Relaxed surfaces of Fe3Ga (Fm-3m)

Miller indices refer to the conventional cell with roughly a = 5.8 Å. A slab's termination, or an adsorbate's site, needn't be the most stable one. Unless it was free, the lattice is the bulk crystal's, which may come from another functional.

A (110) slab with H added as an adsorbate (30 Fe, 10 Ga and 1 H atoms, net moment 79.3 μB), relaxed in r2SCAN with the first 24 atoms held:
41
Lattice="4.0972 5.7943 0 -4.0972 5.7943 0 0 0 22.3343" pbc="T T F"
Ga 0 2.897 5.724
Ga 0 8.691 5.724
Fe -2.049 4.39 5.805
Fe 2.049 4.39 5.805
Fe -2.049 7.199 5.805
Fe 2.049 7.199 5.805
Fe 0 0 5.987
Fe 0 5.794 5.987
Fe 0 1.472 7.87
Fe -2.049 2.897 7.862
Fe 2.049 2.897 7.862
Fe 0 4.323 7.87
Ga -2.049 5.794 7.91
Ga 2.049 5.794 7.91
Fe 0 7.266 7.87
Fe 0 10.117 7.87
Fe 0 0 9.917
Ga 0 2.897 9.917
Fe -2.049 4.331 9.917
Fe 2.049 4.331 9.917
Fe 0 5.794 9.917
Fe -2.049 7.257 9.917
Fe 2.049 7.257 9.917
Ga 0 8.691 9.917
Ga -1.863 5.794 11.924
Ga 2.239 5.794 11.926
Fe 0.18 1.468 11.959
Fe -1.874 2.901 11.978
Fe 0.18 4.33 11.97
Fe 0.18 7.259 11.97
Fe -1.874 8.687 11.978
Fe 0.18 10.121 11.959
Fe -3.799 5.794 13.88
Fe 0.292 5.794 13.881
Fe -1.745 4.359 14.037
Fe 2.329 4.387 14.017
Fe -1.745 7.23 14.037
Fe 2.329 7.202 14.017
Ga 0.293 2.893 14.104
Ga 0.293 8.695 14.104
H -2.326 5.794 14.942

A (110) slab with H added as an adsorbate (30 Fe, 10 Ga and 1 H atoms, net moment 79.4 μB), relaxed in r2SCAN with the first 24 atoms held:
41
Lattice="4.0972 5.7943 0 -4.0972 5.7943 0 0 0 22.3343" pbc="T T F"
Ga 0 2.897 5.724
Ga 0 8.691 5.724
Fe -2.049 4.39 5.805
Fe 2.049 4.39 5.805
Fe -2.049 7.199 5.805
Fe 2.049 7.199 5.805
Fe 0 0 5.987
Fe 0 5.794 5.987
Fe 0 1.472 7.87
Fe -2.049 2.897 7.862
Fe 2.049 2.897 7.862
Fe 0 4.323 7.87
Ga -2.049 5.794 7.91
Ga 2.049 5.794 7.91
Fe 0 7.266 7.87
Fe 0 10.117 7.87
Fe 0 0 9.917
Ga 0 2.897 9.917
Fe -2.049 4.331 9.917
Fe 2.049 4.331 9.917
Fe 0 5.794 9.917
Fe -2.049 7.257 9.917
Fe 2.049 7.257 9.917
Ga 0 8.691 9.917
Ga -2.049 5.794 11.935
Ga 2.049 5.794 11.914
Fe 0.006 1.462 11.972
Fe 2.049 2.906 11.971
Fe -0.006 4.332 11.972
Fe -0.006 7.256 11.972
Fe 2.049 8.683 11.971
Fe 0.006 10.127 11.972
Fe -4.042 5.794 13.891
Fe -0.055 5.794 13.891
Fe -2.049 4.305 14.028
Fe 2.049 4.429 14.025
Fe 2.049 7.16 14.025
Fe -2.049 7.283 14.028
Ga 0 2.897 14.103
Ga 0 8.691 14.103
H -2.049 5.794 14.935

A (110) slab (30 Fe and 10 Ga atoms, net moment 79.5 μB), relaxed in r2SCAN with the first 24 atoms held:
40
Lattice="4.0972 5.7943 0 -4.0972 5.7943 0 0 0 22.3343" pbc="T T F"
Ga 0 2.897 5.724
Ga 0 8.691 5.724
Fe -2.049 4.39 5.805
Fe 2.049 4.39 5.805
Fe -2.049 7.199 5.805
Fe 2.049 7.199 5.805
Fe 0 0 5.987
Fe 0 5.794 5.987
Fe 0 1.472 7.87
Fe -2.049 2.897 7.862
Fe 2.049 2.897 7.862
Fe 0 4.323 7.87
Ga -2.049 5.794 7.91
Ga 2.049 5.794 7.91
Fe 0 7.266 7.87
Fe 0 10.117 7.87
Fe 0 0 9.917
Ga 0 2.897 9.917
Fe -2.049 4.331 9.917
Fe 2.049 4.331 9.917
Fe 0 5.794 9.917
Fe -2.049 7.257 9.917
Fe 2.049 7.257 9.917
Ga 0 8.691 9.917
Ga -1.874 5.794 11.93
Ga 2.224 5.794 11.928
Fe 0.171 1.472 11.964
Fe -1.886 2.896 11.981
Fe 0.17 4.323 11.968
Fe 0.17 7.265 11.968
Fe -1.886 8.692 11.981
Fe 0.171 10.116 11.964
Fe -3.85 5.794 13.858
Fe 0.241 5.794 13.87
Fe -1.797 4.379 14.028
Fe 2.293 4.387 14.029
Fe -1.797 7.21 14.028
Fe 2.293 7.202 14.029
Ga 0.254 2.893 14.124
Ga 0.254 8.695 14.124

A (110) slab with S added as an adsorbate (30 Fe, 10 Ga and 1 S atoms, net moment 79 μB), relaxed in r2SCAN with the first 24 atoms held:
41
Lattice="4.0972 5.7943 0 -4.0972 5.7943 0 0 0 22.3343" pbc="T T F"
Ga 0 2.897 5.724
Ga 0 8.691 5.724
Fe -2.049 4.39 5.805
Fe 2.049 4.39 5.805
Fe -2.049 7.199 5.805
Fe 2.049 7.199 5.805
Fe 0 0 5.987
Fe 0 5.794 5.987
Fe 0 1.472 7.87
Fe -2.049 2.897 7.862
Fe 2.049 2.897 7.862
Fe 0 4.323 7.87
Ga -2.049 5.794 7.91
Ga 2.049 5.794 7.91
Fe 0 7.266 7.87
Fe 0 10.117 7.87
Fe 0 0 9.917
Ga 0 2.897 9.917
Fe -2.049 4.331 9.917
Fe 2.049 4.331 9.917
Fe 0 5.794 9.917
Fe -2.049 7.257 9.917
Fe 2.049 7.257 9.917
Ga 0 8.691 9.917
Fe 2.049 2.921 11.937
Ga 2.049 5.794 11.894
Fe 2.049 8.668 11.937
Fe 0.008 1.453 11.984
Fe -0.008 4.342 11.984
Ga -2.049 5.794 11.962
Fe -0.008 7.247 11.984
Fe 0.008 10.136 11.984
Fe -4.001 5.794 13.947
Fe -0.096 5.794 13.947
Fe -2.049 4.164 14.01
Fe 2.049 4.432 13.974
Fe 2.049 7.157 13.974
Fe -2.049 7.425 14.01
Ga 0 2.897 14.107
Ga 0 8.691 14.107
S -2.049 5.796 15.524

A (110) slab with S added as an adsorbate (30 Fe, 10 Ga and 1 S atoms, net moment 78.6 μB), relaxed in r2SCAN with the first 24 atoms held:
41
Lattice="4.0972 5.7943 0 -4.0972 5.7943 0 0 0 22.3343" pbc="T T F"
Ga 0 2.897 5.724
Ga 0 8.691 5.724
Fe -2.049 4.39 5.805
Fe 2.049 4.39 5.805
Fe -2.049 7.199 5.805
Fe 2.049 7.199 5.805
Fe 0 0 5.987
Fe 0 5.794 5.987
Fe 0 1.472 7.87
Fe -2.049 2.897 7.862
Fe 2.049 2.897 7.862
Fe 0 4.323 7.87
Ga -2.049 5.794 7.91
Ga 2.049 5.794 7.91
Fe 0 7.266 7.87
Fe 0 10.117 7.87
Fe 0 0 9.917
Ga 0 2.897 9.917
Fe -2.049 4.331 9.917
Fe 2.049 4.331 9.917
Fe 0 5.794 9.917
Fe -2.049 7.257 9.917
Fe 2.049 7.257 9.917
Ga 0 8.691 9.917
Fe 1.908 2.898 11.904
Ga -2.224 5.794 11.94
Ga 1.913 5.794 11.876
Fe 1.908 8.69 11.904
Fe -0.157 1.468 11.991
Fe -0.158 4.352 12.043
Fe -0.158 7.236 12.043
Fe -0.157 10.121 11.991
Fe 1.581 4.389 13.89
Fe 1.581 7.199 13.89
Fe -2.452 4.183 13.959
Fe 3.718 5.794 13.961
Fe -2.452 7.406 13.959
Fe -0.533 5.794 14.067
Ga -0.455 2.842 14.151
Ga -0.455 8.747 14.151
S -2.532 5.794 15.507

A (110) slab with H added as an adsorbate (30 Fe, 10 Ga and 1 H atoms, net moment 78.7 μB), relaxed in r2SCAN with the first 24 atoms held:
41
Lattice="4.0972 5.7943 0 -4.0972 5.7943 0 0 0 22.3343" pbc="T T F"
Ga 0 2.897 5.724
Ga 0 8.691 5.724
Fe -2.049 4.39 5.805
Fe 2.049 4.39 5.805
Fe -2.049 7.199 5.805
Fe 2.049 7.199 5.805
Fe 0 0 5.987
Fe 0 5.794 5.987
Fe 0 1.472 7.87
Fe -2.049 2.897 7.862
Fe 2.049 2.897 7.862
Fe 0 4.323 7.87
Ga -2.049 5.794 7.91
Ga 2.049 5.794 7.91
Fe 0 7.266 7.87
Fe 0 10.117 7.87
Fe 0 0 9.917
Ga 0 2.897 9.917
Fe -2.049 4.331 9.917
Fe 2.049 4.331 9.917
Fe 0 5.794 9.917
Fe -2.049 7.257 9.917
Fe 2.049 7.257 9.917
Ga 0 8.691 9.917
Fe 1.931 2.915 11.895
Ga -2.177 5.794 11.9
Ga 1.905 5.794 11.883
Fe 1.931 8.673 11.895
Fe -0.134 1.456 12.04
Fe -0.145 4.319 12.035
Fe -0.145 7.27 12.036
Fe -0.134 10.132 12.04
Fe -2.571 4.292 13.873
Fe 1.517 4.351 13.931
Fe 1.517 7.237 13.932
Fe -2.571 7.297 13.873
Fe -0.529 5.794 14.019
Fe 3.564 5.794 14.016
Ga -0.536 2.893 14.199
Ga -0.535 8.695 14.199
H 1.974 5.794 14.908

A (110) slab (30 Fe and 10 Ga atoms, net moment 79.1 μB), relaxed in r2SCAN with the first 24 atoms held:
40
Lattice="4.0972 5.7943 0 -4.0972 5.7943 0 0 0 22.3343" pbc="T T F"
Ga 0 2.897 5.724
Ga 0 8.691 5.724
Fe -2.049 4.39 5.805
Fe 2.049 4.39 5.805
Fe -2.049 7.199 5.805
Fe 2.049 7.199 5.805
Fe 0 0 5.987
Fe 0 5.794 5.987
Fe 0 1.472 7.87
Fe -2.049 2.897 7.862
Fe 2.049 2.897 7.862
Fe 0 4.323 7.87
Ga -2.049 5.794 7.91
Ga 2.049 5.794 7.91
Fe 0 7.266 7.87
Fe 0 10.117 7.87
Fe 0 0 9.917
Ga 0 2.897 9.917
Fe -2.049 4.331 9.917
Fe 2.049 4.331 9.917
Fe 0 5.794 9.917
Fe -2.049 7.257 9.917
Fe 2.049 7.257 9.917
Ga 0 8.691 9.917
Fe 1.97 2.898 11.889
Ga -2.146 5.794 11.894
Ga 1.956 5.794 11.892
Fe 1.97 8.691 11.889
Fe -0.102 1.467 12.046
Fe -0.103 4.329 12.047
Fe -0.103 7.26 12.047
Fe -0.102 10.121 12.046
Fe -2.552 4.309 13.883
Fe 1.546 4.318 13.884
Fe -2.552 7.28 13.883
Fe 1.546 7.271 13.884
Fe -0.506 5.794 14.03
Fe 3.599 5.794 14.028
Ga -0.518 2.897 14.231
Ga -0.518 8.692 14.231
